Relaxed structures: bilayer TaOsS4

The layers stand free in vacuum.

The bilayer (4 Os, 16 S and 4 Ta atoms), relaxed in r2SCAN+rVV10:
24
Lattice="3.3951 0 0 0 11.3233 0 0 0 25.92" pbc="T T F"
S 1.698 2.284 8.374
S 1.698 7.764 8.39
S 0 10.658 8.665
S 0 4.994 8.802
Os 0 2.857 9.942
Ta 1.698 0.55 10.007
Ta 0 8.402 10.01
Os 1.698 6.097 10.104
S 1.698 3.967 11.213
S 1.698 9.623 11.347
S 0 1.168 11.632
S 0 6.697 11.661
S 0 3.543 14.229
S 0 9.06 14.272
S 1.698 0.648 14.577
S 1.698 6.348 14.671
Os 1.698 8.471 15.82
Ta 1.698 2.916 15.856
Os 0 5.225 15.93
Ta 0 10.772 15.924
S 0 7.342 17.104
S 0 1.72 17.223
S 1.698 4.643 17.493
S 1.698 10.13 17.546

One layer alone (2 Os, 8 S and 2 Ta atoms), relaxed in r2SCAN+rVV10:
12
Lattice="3.3951 0 0 0 11.3233 0 0 0 25.92" pbc="T T F"
S 0 3.541 14.247
S 0 9.042 14.262
S 1.698 0.652 14.548
S 1.698 6.342 14.669
Os 1.698 8.469 15.825
Ta 1.698 2.917 15.875
Os 0 5.221 15.949
Ta 0 10.773 15.898
S 0 7.348 17.106
S 0 1.715 17.226
S 1.698 4.648 17.511
S 1.698 10.149 17.527
